Relaxed surfaces of Hf5Sc5N8C2 (R-3m)

Miller indices refer to the conventional cell with roughly a = 3.2 Å, c = 78.4 Å. A slab's termination, or an adsorbate's site, needn't be the most stable one. Unless it was free, the lattice is the bulk crystal's, which may come from another functional.

A (0 1 -1 20) slab (8 C, 20 Hf, 32 N and 20 Sc atoms), relaxed in r2SCAN:
80
Lattice="3.2088 0 0 0 32.0614 0 0 0 21.8946" pbc="T T F"
C 1.604 11.137 7.427
Hf 0 12.791 7.532
C 1.604 14.478 7.46
N 1.604 17.665 7.548
N 1.604 1.463 7.611
N 1.604 4.684 7.644
N 1.604 7.883 7.577
Hf 0 9.536 7.592
Hf 0 16.059 7.596
Sc 0 19.264 7.612
N 1.604 20.868 7.568
Sc 0 22.395 7.615
N 1.604 24.099 7.577
N 1.604 27.179 7.567
N 1.604 30.447 7.601
Sc 0 3.158 7.688
Sc 0 6.291 7.66
Hf 0 25.638 7.682
Sc 0 28.816 7.657
Hf 0 32.018 7.712
N 0 16.055 9.73
N 0 3.116 9.845
N 0 6.307 9.84
Hf 1.604 7.946 9.844
C 0 9.535 9.773
Hf 1.604 11.184 9.803
C 0 12.836 9.756
Hf 1.604 14.406 9.774
Sc 1.604 17.675 9.793
N 0 19.242 9.773
Sc 1.604 20.835 9.791
N 0 22.438 9.764
N 0 25.613 9.752
N 0 28.816 9.796
N 0 31.988 9.795
Sc 1.604 1.563 9.898
Sc 1.604 4.71 9.863
Hf 1.604 23.995 9.85
Sc 1.604 27.243 9.863
Hf 1.604 30.378 9.879
Sc 0 16.059 12.032
N 1.604 17.653 12.049
Sc 0 19.206 11.997
Hf 0 22.452 12.016
Sc 0 25.587 12.032
Hf 0 28.835 12.044
N 1.604 1.527 12.122
Sc 0 3.094 12.102
Hf 0 6.363 12.12
C 1.604 7.933 12.139
Hf 0 9.585 12.092
C 1.604 11.234 12.122
Hf 0 12.823 12.051
N 1.604 14.462 12.055
N 1.604 20.843 12.1
N 1.604 24.014 12.099
N 1.604 27.218 12.142
N 1.604 30.392 12.131
Sc 0 31.995 12.104
N 1.604 4.714 12.165
Sc 1.604 14.478 14.235
Sc 1.604 17.611 14.206
Hf 1.604 20.812 14.182
Sc 1.604 24.014 14.238
Hf 1.604 27.192 14.213
Sc 1.604 1.505 14.283
N 0 3.104 14.347
Hf 1.604 4.71 14.299
Hf 1.604 11.233 14.303
N 0 12.886 14.318
N 0 16.085 14.251
N 0 19.306 14.284
N 0 22.384 14.294
N 0 25.652 14.328
N 0 28.731 14.318
Sc 1.604 30.436 14.28
N 0 31.962 14.327
C 0 6.291 14.435
Hf 1.604 7.978 14.363
C 0 9.632 14.467

A (0 1 -1 20) slab with H added as an adsorbate (16 C, 1 H, 40 Hf, 64 N and 40 Sc atoms), relaxed in r2SCAN with the first 80 atoms held:
161
Lattice="6.4175 0 0 0 32.0614 0 0 0 21.8946" pbc="T T F"
C 1.604 11.137 6.177
C 4.813 11.137 6.177
C 1.604 14.478 6.21
C 4.813 14.478 6.21
N 1.604 7.883 6.327
N 4.813 7.883 6.327
Hf 0 9.536 6.342
Hf 3.209 9.536 6.342
Hf 0 12.791 6.282
Hf 3.209 12.791 6.282
Hf 0 16.059 6.346
Hf 3.209 16.059 6.346
N 1.604 17.665 6.298
N 4.813 17.665 6.298
N 1.604 20.868 6.318
N 4.813 20.868 6.318
N 1.604 24.099 6.327
N 4.813 24.099 6.327
N 1.604 27.179 6.317
N 4.813 27.179 6.317
N 1.604 1.463 6.361
N 4.813 1.463 6.361
Sc 0 3.158 6.438
Sc 3.209 3.158 6.438
N 1.604 4.684 6.394
N 4.813 4.684 6.394
Sc 0 6.291 6.41
Sc 3.209 6.291 6.41
Sc 0 19.264 6.362
Sc 3.209 19.264 6.362
Sc 0 22.395 6.365
Sc 3.209 22.395 6.365
Hf 0 25.638 6.432
Hf 3.209 25.638 6.432
Sc 0 28.816 6.407
Sc 3.209 28.816 6.407
N 1.604 30.447 6.351
N 4.813 30.447 6.351
Hf 0 32.018 6.462
Hf 3.209 32.018 6.462
C 0 9.535 8.523
C 3.209 9.535 8.523
C 0 12.836 8.506
C 3.209 12.836 8.506
Hf 1.604 14.406 8.524
Hf 4.813 14.406 8.524
N 0 16.055 8.48
N 3.209 16.055 8.48
Sc 1.604 17.675 8.543
Sc 4.813 17.675 8.543
N 0 19.242 8.523
N 3.209 19.242 8.523
Sc 1.604 20.835 8.541
Sc 4.813 20.835 8.541
N 0 22.438 8.514
N 3.209 22.438 8.514
N 0 25.613 8.502
N 3.209 25.613 8.502
N 0 28.816 8.546
N 3.209 28.816 8.546
N 0 31.988 8.545
N 3.209 31.988 8.545
Sc 1.604 1.563 8.648
Sc 4.813 1.563 8.648
N 0 3.116 8.595
N 3.209 3.116 8.595
Sc 1.604 4.71 8.613
Sc 4.813 4.71 8.613
N 0 6.307 8.59
N 3.209 6.307 8.59
Hf 1.604 7.946 8.594
Hf 4.813 7.946 8.594
Hf 1.604 11.184 8.553
Hf 4.813 11.184 8.553
Hf 1.604 23.995 8.6
Hf 4.813 23.995 8.6
Sc 1.604 27.243 8.613
Sc 4.813 27.243 8.613
Hf 1.604 30.378 8.629
Hf 4.813 30.378 8.629
Hf 0 9.586 10.837
Hf 3.209 9.586 10.837
Hf 0 12.82 10.798
Hf 3.209 12.82 10.798
N 1.604 14.468 10.8
N 4.813 14.468 10.801
Sc 3.21 16.063 10.784
Sc 6.416 16.063 10.784
N 1.604 17.659 10.802
N 4.813 17.652 10.794
Sc 0.022 19.232 10.766
Sc 3.186 19.232 10.766
N 1.604 20.856 10.807
Hf 0.024 22.419 10.788
Hf 3.184 22.419 10.788
N 1.604 24.006 10.85
N 4.813 24.003 10.837
Sc 0.003 25.576 10.787
Sc 3.206 25.576 10.787
Hf 3.21 28.835 10.802
Hf 6.416 28.835 10.802
N 1.604 1.526 10.87
N 4.813 1.525 10.87
Sc 0 3.095 10.854
Sc 3.209 3.095 10.854
N 1.604 4.711 10.915
N 4.813 4.711 10.914
Hf 0 6.367 10.869
Hf 3.209 6.367 10.869
C 1.604 7.931 10.887
C 4.813 7.931 10.888
C 1.604 11.235 10.869
C 4.813 11.235 10.87
N 4.813 20.84 10.859
N 1.604 27.212 10.893
N 4.813 27.21 10.891
N 1.604 30.39 10.878
N 4.813 30.39 10.88
Sc 0 31.994 10.858
Sc 3.209 31.994 10.858
Sc 4.813 17.623 12.949
Hf 4.813 20.809 12.949
Sc 1.604 1.501 13.033
Sc 4.813 1.502 13.034
Hf 1.604 4.71 13.048
Hf 4.813 4.71 13.048
Hf 1.604 11.234 13.049
Hf 4.813 11.235 13.05
Sc 1.604 14.478 12.981
Sc 4.813 14.481 12.983
N 0.002 16.083 12.99
N 3.207 16.083 12.99
Sc 1.604 17.61 12.967
N 3.218 19.295 13.014
N 6.408 19.295 13.014
N 3.221 22.388 13.013
N 6.406 22.388 13.013
Sc 1.604 24.003 13
Sc 4.813 24.006 12.983
Hf 1.604 27.184 12.963
Hf 4.813 27.182 12.963
Sc 1.604 30.43 13.032
Sc 4.813 30.43 13.031
N 0 3.105 13.092
N 3.209 3.105 13.092
Hf 1.604 7.98 13.111
Hf 4.813 7.98 13.11
N 0 12.888 13.064
N 3.209 12.888 13.064
N 3.21 25.647 13.068
N 6.416 25.647 13.068
N 0.001 28.73 13.059
N 3.208 28.73 13.059
N 0 31.963 13.073
N 3.208 31.963 13.073
C 0 6.291 13.18
C 3.209 6.291 13.18
C 0 9.634 13.215
C 3.209 9.634 13.215
Hf 1.604 20.799 13.208
H 1.604 20.893 15.107

A (0 1 -1 20) slab with H added as an adsorbate (16 C, 1 H, 40 Hf, 64 N and 40 Sc atoms), relaxed in r2SCAN with the first 80 atoms held:
161
Lattice="6.4175 0 0 0 32.0614 0 0 0 21.8946" pbc="T T F"
C 1.604 11.137 6.177
C 4.813 11.137 6.177
C 1.604 14.478 6.21
C 4.813 14.478 6.21
N 1.604 7.883 6.327
N 4.813 7.883 6.327
Hf 0 9.536 6.342
Hf 3.209 9.536 6.342
Hf 0 12.791 6.282
Hf 3.209 12.791 6.282
Hf 0 16.059 6.346
Hf 3.209 16.059 6.346
N 1.604 17.665 6.298
N 4.813 17.665 6.298
N 1.604 20.868 6.318
N 4.813 20.868 6.318
N 1.604 24.099 6.327
N 4.813 24.099 6.327
N 1.604 27.179 6.317
N 4.813 27.179 6.317
N 1.604 1.463 6.361
N 4.813 1.463 6.361
Sc 0 3.158 6.438
Sc 3.209 3.158 6.438
N 1.604 4.684 6.394
N 4.813 4.684 6.394
Sc 0 6.291 6.41
Sc 3.209 6.291 6.41
Sc 0 19.264 6.362
Sc 3.209 19.264 6.362
Sc 0 22.395 6.365
Sc 3.209 22.395 6.365
Hf 0 25.638 6.432
Hf 3.209 25.638 6.432
Sc 0 28.816 6.407
Sc 3.209 28.816 6.407
N 1.604 30.447 6.351
N 4.813 30.447 6.351
Hf 0 32.018 6.462
Hf 3.209 32.018 6.462
C 0 9.535 8.523
C 3.209 9.535 8.523
C 0 12.836 8.506
C 3.209 12.836 8.506
Hf 1.604 14.406 8.524
Hf 4.813 14.406 8.524
N 0 16.055 8.48
N 3.209 16.055 8.48
Sc 1.604 17.675 8.543
Sc 4.813 17.675 8.543
N 0 19.242 8.523
N 3.209 19.242 8.523
Sc 1.604 20.835 8.541
Sc 4.813 20.835 8.541
N 0 22.438 8.514
N 3.209 22.438 8.514
N 0 25.613 8.502
N 3.209 25.613 8.502
N 0 28.816 8.546
N 3.209 28.816 8.546
N 0 31.988 8.545
N 3.209 31.988 8.545
Sc 1.604 1.563 8.648
Sc 4.813 1.563 8.648
N 0 3.116 8.595
N 3.209 3.116 8.595
Sc 1.604 4.71 8.613
Sc 4.813 4.71 8.613
N 0 6.307 8.59
N 3.209 6.307 8.59
Hf 1.604 7.946 8.594
Hf 4.813 7.946 8.594
Hf 1.604 11.184 8.553
Hf 4.813 11.184 8.553
Hf 1.604 23.995 8.6
Hf 4.813 23.995 8.6
Sc 1.604 27.243 8.613
Sc 4.813 27.243 8.613
Hf 1.604 30.378 8.629
Hf 4.813 30.378 8.629
Sc 0 19.209 10.746
Sc 3.209 19.209 10.746
Sc 0 3.094 10.847
Sc 3.209 3.092 10.848
Hf 3.209 6.35 10.849
Hf 0 9.577 10.839
Hf 3.209 9.586 10.837
Hf 0 12.828 10.795
Hf 3.209 12.834 10.782
N 1.606 14.471 10.803
N 4.812 14.471 10.803
Sc 0 16.059 10.775
Sc 3.209 16.059 10.777
N 1.605 17.662 10.798
N 4.813 17.662 10.798
N 1.604 20.845 10.849
N 4.813 20.845 10.849
Hf 0 22.454 10.767
Hf 3.209 22.454 10.768
N 1.604 24.018 10.848
N 4.813 24.018 10.848
Sc 0 25.583 10.79
Sc 3.209 25.583 10.79
Hf 0 28.839 10.797
Hf 3.209 28.839 10.798
N 1.605 1.524 10.87
N 4.813 1.524 10.87
N 1.603 4.707 10.912
N 4.814 4.707 10.912
Hf 0 6.356 10.86
C 1.603 7.93 10.892
C 4.815 7.93 10.892
C 1.601 11.233 10.882
C 4.817 11.233 10.882
N 1.605 27.214 10.893
N 4.813 27.214 10.893
N 1.605 30.393 10.881
N 4.813 30.393 10.881
Sc 0 31.995 10.857
Sc 3.209 31.995 10.857
Hf 1.604 20.818 12.932
Hf 4.813 20.818 12.932
Sc 1.604 1.5 13.031
Sc 4.813 1.5 13.031
Hf 1.602 4.697 13.041
Hf 4.815 4.697 13.041
Hf 1.636 11.278 13.04
Hf 4.782 11.278 13.04
Sc 1.6 14.5 12.978
Sc 4.817 14.5 12.978
N 0 16.087 12.999
N 3.209 16.087 13
Sc 1.605 17.622 12.952
Sc 4.813 17.622 12.952
N 0 19.304 13.031
N 3.209 19.304 13.031
N 0 22.383 13.046
N 3.209 22.383 13.046
Sc 1.604 24.015 12.99
Sc 4.813 24.015 12.99
Hf 1.604 27.194 12.964
Hf 4.813 27.194 12.964
Sc 1.604 30.434 13.031
Sc 4.813 30.434 13.031
N 0 3.109 13.095
N 3.209 3.112 13.099
Hf 1.635 7.938 13.089
Hf 4.783 7.938 13.089
N 0 12.899 13.066
N 3.209 12.88 13.08
N 0 25.653 13.074
N 3.209 25.653 13.074
N 0 28.734 13.065
N 3.209 28.734 13.065
N 0 31.967 13.076
N 3.209 31.966 13.076
C 0 6.295 13.192
C 3.209 6.302 13.175
C 3.209 9.644 13.218
C 0 9.666 13.277
H 0 9.238 14.319

A (0 1 -1 20) slab (16 C, 40 Hf, 64 N and 40 Sc atoms), relaxed in HSE06+D4 with the first 80 atoms held:
160
Lattice="6.4175 0 0 0 32.0614 0 0 0 21.8946" pbc="T T F"
C 1.604 11.137 6.177
C 4.813 11.137 6.177
C 1.604 14.478 6.21
C 4.813 14.478 6.21
N 1.604 7.883 6.327
N 4.813 7.883 6.327
Hf 0 9.536 6.342
Hf 3.209 9.536 6.342
Hf 0 12.791 6.282
Hf 3.209 12.791 6.282
Hf 0 16.059 6.346
Hf 3.209 16.059 6.346
N 1.604 17.665 6.298
N 4.813 17.665 6.298
N 1.604 20.868 6.318
N 4.813 20.868 6.318
N 1.604 24.099 6.327
N 4.813 24.099 6.327
N 1.604 27.179 6.317
N 4.813 27.179 6.317
N 1.604 1.463 6.361
N 4.813 1.463 6.361
Sc 0 3.158 6.438
Sc 3.209 3.158 6.438
N 1.604 4.684 6.394
N 4.813 4.684 6.394
Sc 0 6.291 6.41
Sc 3.209 6.291 6.41
Sc 0 19.264 6.362
Sc 3.209 19.264 6.362
Sc 0 22.395 6.365
Sc 3.209 22.395 6.365
Hf 0 25.638 6.432
Hf 3.209 25.638 6.432
Sc 0 28.816 6.407
Sc 3.209 28.816 6.407
N 1.604 30.447 6.351
N 4.813 30.447 6.351
Hf 0 32.018 6.462
Hf 3.209 32.018 6.462
C 0 9.535 8.523
C 3.209 9.535 8.523
C 0 12.836 8.506
C 3.209 12.836 8.506
Hf 1.604 14.406 8.524
Hf 4.813 14.406 8.524
N 0 16.055 8.48
N 3.209 16.055 8.48
Sc 1.604 17.675 8.543
Sc 4.813 17.675 8.543
N 0 19.242 8.523
N 3.209 19.242 8.523
Sc 1.604 20.835 8.541
Sc 4.813 20.835 8.541
N 0 22.438 8.514
N 3.209 22.438 8.514
N 0 25.613 8.502
N 3.209 25.613 8.502
N 0 28.816 8.546
N 3.209 28.816 8.546
N 0 31.988 8.545
N 3.209 31.988 8.545
Sc 1.604 1.563 8.648
Sc 4.813 1.563 8.648
N 0 3.116 8.595
N 3.209 3.116 8.595
Sc 1.604 4.71 8.613
Sc 4.813 4.71 8.613
N 0 6.307 8.59
N 3.209 6.307 8.59
Hf 1.604 7.946 8.594
Hf 4.813 7.946 8.594
Hf 1.604 11.184 8.553
Hf 4.813 11.184 8.553
Hf 1.604 23.995 8.6
Hf 4.813 23.995 8.6
Sc 1.604 27.243 8.613
Sc 4.813 27.243 8.613
Hf 1.604 30.378 8.629
Hf 4.813 30.378 8.629
Sc 0 19.214 10.72
Sc 3.209 19.214 10.72
Hf 0 22.459 10.735
Hf 3.209 22.459 10.735
N 1.604 1.525 10.837
N 4.813 1.525 10.837
Sc 0 3.09 10.824
Sc 3.209 3.09 10.824
Hf 0 9.583 10.833
Hf 3.209 9.583 10.833
Hf 0 12.828 10.786
Hf 3.209 12.828 10.786
N 1.604 14.468 10.787
N 4.813 14.468 10.787
Sc 0 16.063 10.753
Sc 3.209 16.063 10.753
N 1.604 17.655 10.765
N 4.813 17.655 10.765
N 1.604 20.835 10.815
N 4.813 20.835 10.815
N 1.604 24.024 10.834
N 4.813 24.024 10.834
Sc 0 25.586 10.753
Sc 3.209 25.586 10.753
Hf 0 28.831 10.764
Hf 3.209 28.831 10.764
Sc 0 31.983 10.822
Sc 3.209 31.983 10.822
N 1.604 4.706 10.881
N 4.813 4.706 10.881
Hf 0 6.356 10.853
Hf 3.209 6.356 10.853
C 1.604 7.931 10.871
C 4.813 7.931 10.871
C 1.604 11.233 10.859
C 4.813 11.233 10.859
N 1.604 27.213 10.866
N 4.813 27.213 10.866
N 1.604 30.401 10.863
N 4.813 30.401 10.863
Sc 1.604 14.489 12.945
Sc 4.813 14.489 12.945
Sc 1.604 17.618 12.903
Sc 4.813 17.618 12.903
Hf 1.604 20.819 12.888
Hf 4.813 20.819 12.888
Sc 1.604 24.012 12.944
Sc 4.813 24.012 12.944
Hf 1.604 27.192 12.927
Hf 4.813 27.192 12.927
Sc 1.604 1.497 12.98
Sc 4.813 1.497 12.98
N 0 3.088 13.046
N 3.209 3.088 13.046
Hf 1.604 4.7 13.014
Hf 4.813 4.7 13.014
Hf 1.604 11.228 13.036
Hf 4.813 11.228 13.036
N 0 12.902 13.036
N 3.209 12.902 13.036
N 0 16.093 12.953
N 3.209 16.093 12.953
N 0 19.302 12.981
N 3.209 19.302 12.981
N 0 22.385 13.008
N 3.209 22.385 13.008
N 0 25.649 13.034
N 3.209 25.649 13.034
N 0 28.731 13.035
N 3.209 28.731 13.035
Sc 1.604 30.432 12.984
Sc 4.813 30.432 12.984
N 0 31.96 13.026
N 3.209 31.96 13.026
Hf 1.604 7.965 13.091
Hf 4.813 7.965 13.091
C 0 6.279 13.156
C 3.209 6.279 13.156
C 0 9.637 13.191
C 3.209 9.637 13.191

A (0 1 -1 20) slab with H added as an adsorbate (16 C, 1 H, 40 Hf, 64 N and 40 Sc atoms), relaxed in HSE06+D4 with the first 80 atoms held:
161
Lattice="6.4175 0 0 0 32.0614 0 0 0 21.8946" pbc="T T F"
C 1.604 11.137 6.177
C 4.813 11.137 6.177
C 1.604 14.478 6.21
C 4.813 14.478 6.21
N 1.604 7.883 6.327
N 4.813 7.883 6.327
Hf 0 9.536 6.342
Hf 3.209 9.536 6.342
Hf 0 12.791 6.282
Hf 3.209 12.791 6.282
Hf 0 16.059 6.346
Hf 3.209 16.059 6.346
N 1.604 17.665 6.298
N 4.813 17.665 6.298
N 1.604 20.868 6.318
N 4.813 20.868 6.318
N 1.604 24.099 6.327
N 4.813 24.099 6.327
N 1.604 27.179 6.317
N 4.813 27.179 6.317
N 1.604 1.463 6.361
N 4.813 1.463 6.361
Sc 0 3.158 6.438
Sc 3.209 3.158 6.438
N 1.604 4.684 6.394
N 4.813 4.684 6.394
Sc 0 6.291 6.41
Sc 3.209 6.291 6.41
Sc 0 19.264 6.362
Sc 3.209 19.264 6.362
Sc 0 22.395 6.365
Sc 3.209 22.395 6.365
Hf 0 25.638 6.432
Hf 3.209 25.638 6.432
Sc 0 28.816 6.407
Sc 3.209 28.816 6.407
N 1.604 30.447 6.351
N 4.813 30.447 6.351
Hf 0 32.018 6.462
Hf 3.209 32.018 6.462
C 0 9.535 8.523
C 3.209 9.535 8.523
C 0 12.836 8.506
C 3.209 12.836 8.506
Hf 1.604 14.406 8.524
Hf 4.813 14.406 8.524
N 0 16.055 8.48
N 3.209 16.055 8.48
Sc 1.604 17.675 8.543
Sc 4.813 17.675 8.543
N 0 19.242 8.523
N 3.209 19.242 8.523
Sc 1.604 20.835 8.541
Sc 4.813 20.835 8.541
N 0 22.438 8.514
N 3.209 22.438 8.514
N 0 25.613 8.502
N 3.209 25.613 8.502
N 0 28.816 8.546
N 3.209 28.816 8.546
N 0 31.988 8.545
N 3.209 31.988 8.545
Sc 1.604 1.563 8.648
Sc 4.813 1.563 8.648
N 0 3.116 8.595
N 3.209 3.116 8.595
Sc 1.604 4.71 8.613
Sc 4.813 4.71 8.613
N 0 6.307 8.59
N 3.209 6.307 8.59
Hf 1.604 7.946 8.594
Hf 4.813 7.946 8.594
Hf 1.604 11.184 8.553
Hf 4.813 11.184 8.553
Hf 1.604 23.995 8.6
Hf 4.813 23.995 8.6
Sc 1.604 27.243 8.613
Sc 4.813 27.243 8.613
Hf 1.604 30.378 8.629
Hf 4.813 30.378 8.629
Sc 0.023 19.24 10.736
Sc 3.186 19.24 10.736
Hf 0.024 22.431 10.75
Hf 3.185 22.431 10.75
N 1.604 1.527 10.835
N 4.813 1.526 10.834
Sc 0 3.088 10.822
Sc 3.208 3.088 10.822
Hf 0 9.584 10.831
Hf 3.209 9.584 10.831
Hf 0 12.828 10.786
Hf 3.209 12.828 10.786
N 1.604 14.469 10.785
N 4.813 14.469 10.785
Sc 3.21 16.07 10.755
Sc 6.416 16.07 10.755
N 4.813 17.648 10.758
N 1.604 17.654 10.767
N 1.604 20.842 10.779
N 4.813 20.834 10.821
N 1.604 24.017 10.837
N 4.813 24.01 10.829
Sc 0.003 25.579 10.753
Sc 3.206 25.579 10.753
Hf 0 28.835 10.763
Hf 3.209 28.835 10.763
Sc 0 31.979 10.82
Sc 3.209 31.979 10.82
N 1.604 4.707 10.878
N 4.813 4.708 10.878
Hf 0 6.358 10.851
Hf 3.209 6.358 10.851
C 1.604 7.931 10.869
C 4.813 7.931 10.87
C 1.604 11.233 10.857
C 4.813 11.233 10.857
N 1.604 27.213 10.866
N 4.813 27.209 10.865
N 1.604 30.401 10.864
N 4.813 30.4 10.864
Sc 1.604 14.49 12.944
Sc 4.813 14.493 12.945
N 0.003 16.09 12.943
N 3.206 16.09 12.943
Sc 1.604 17.618 12.913
Sc 4.813 17.633 12.895
Hf 4.813 20.811 12.902
Sc 4.813 24.002 12.94
Hf 1.604 27.193 12.926
Hf 4.813 27.188 12.924
Sc 1.604 1.495 12.976
Sc 4.813 1.495 12.977
N 0 3.088 13.041
N 3.209 3.088 13.041
Hf 1.604 4.701 13.011
Hf 4.813 4.701 13.011
Hf 1.604 11.23 13.033
Hf 4.813 11.23 13.034
N 0 12.902 13.033
N 3.209 12.902 13.033
N 3.223 19.29 12.954
N 6.403 19.29 12.954
N 3.219 22.396 12.976
N 6.407 22.396 12.976
Sc 1.604 24.004 12.955
N 3.209 25.647 13.022
N 6.417 25.647 13.022
N 0.001 28.729 13.029
N 3.208 28.729 13.029
Sc 1.604 30.432 12.984
Sc 4.813 30.433 12.985
N 0 31.959 13.024
N 3.209 31.959 13.024
Hf 1.604 7.966 13.089
Hf 4.813 7.966 13.088
Hf 1.604 20.809 13.136
C 0 6.279 13.152
C 3.209 6.279 13.152
C 0 9.637 13.188
C 3.209 9.637 13.188
H 1.604 20.856 15.045
